Relaxed surfaces of Ni5Pd (Cmmm)

Miller indices refer to the conventional cell with roughly a = 3.6 Å, b = 10.8 Å, c = 3.6 Å. A slab's termination, or an adsorbate's site, needn't be the most stable one. Unless it was free, the lattice is the bulk crystal's, which may come from another functional.

A (151) slab (70 Ni and 14 Pd atoms, net moment 60.9 μB), relaxed in r2SCAN:
84
Lattice="5.0495 0 0 -2.524 16.527 0 0 0 25.6867" pbc="T T F"
Pd 2.523 0.009 7.14
Ni -0.003 0.204 7.279
Ni 1.263 2.169 7.784
Ni 3.777 2.16 7.771
Ni 0.006 10.386 7.866
Ni 2.527 10.383 7.858
Ni -0.014 4.141 8.249
Ni -1.264 12.38 8.243
Ni 1.269 12.384 8.243
Ni 2.531 4.172 8.251
Pd 2.53 14.552 8.592
Pd 3.795 6.342 8.683
Ni 1.269 6.376 8.805
Ni 0.003 14.571 8.774
Ni 1.274 0.175 9.332
Ni 3.777 0.177 9.334
Ni 0.028 8.448 9.326
Ni 2.509 8.451 9.319
Ni 0.005 2.249 9.847
Ni 2.517 2.257 9.855
Ni -1.25 10.493 9.859
Ni 1.256 10.499 9.859
Pd 1.263 4.423 10.435
Ni 3.788 4.448 10.389
Pd 0.002 12.695 10.438
Ni 2.526 12.703 10.401
Ni -1.28 14.824 10.95
Ni 1.281 14.822 10.944
Ni -0.007 6.574 10.954
Ni 2.539 6.565 10.95
Ni 0 0.326 11.412
Ni 2.527 0.325 11.44
Ni -1.26 8.598 11.434
Ni 1.266 8.597 11.438
Ni 1.261 2.478 12.042
Pd 3.787 2.497 12.019
Pd 2.53 10.747 12.032
Ni 0.003 10.738 12.051
Ni -0.004 4.63 12.633
Ni -1.267 12.886 12.632
Ni 1.268 12.886 12.639
Ni 2.525 4.629 12.653
Ni 1.263 6.662 13.034
Ni -0.005 14.932 13.047
Ni 3.791 6.661 13.053
Ni 2.53 14.932 13.055
Ni 3.784 0.553 13.635
Ni 2.526 8.813 13.644
Pd 1.258 0.544 13.655
Pd 0 8.794 13.667
Ni 2.521 2.694 14.249
Ni 1.26 10.966 14.247
Ni -0.003 2.693 14.252
Ni -1.262 10.965 14.274
Ni 1.248 4.726 14.736
Ni 3.794 4.717 14.733
Ni -0.018 12.996 14.743
Ni 2.543 12.994 14.737
Pd 1.261 15.123 15.249
Ni -0.001 6.843 15.297
Pd 2.525 6.868 15.252
Ni -1.263 15.115 15.286
Ni -0.012 0.798 15.828
Ni 2.531 0.792 15.827
Ni -1.267 9.042 15.839
Ni 1.27 9.034 15.832
Ni 1.279 2.84 16.367
Ni 3.76 2.844 16.361
Ni 0.01 11.114 16.353
Ni 2.514 11.116 16.355
Ni 2.518 4.915 16.882
Ni 1.26 13.247 16.913
Pd -0.008 4.949 17.004
Pd -1.267 13.266 17.095
Ni 1.257 7.119 17.436
Ni 3.801 7.151 17.438
Ni -0.006 15.434 17.443
Ni 2.527 15.438 17.444
Ni 1.261 0.908 17.829
Ni 3.781 0.905 17.82
Ni 0.011 9.131 17.916
Ni 2.524 9.122 17.903
Ni -1.259 11.088 18.407
Pd 1.264 11.282 18.547
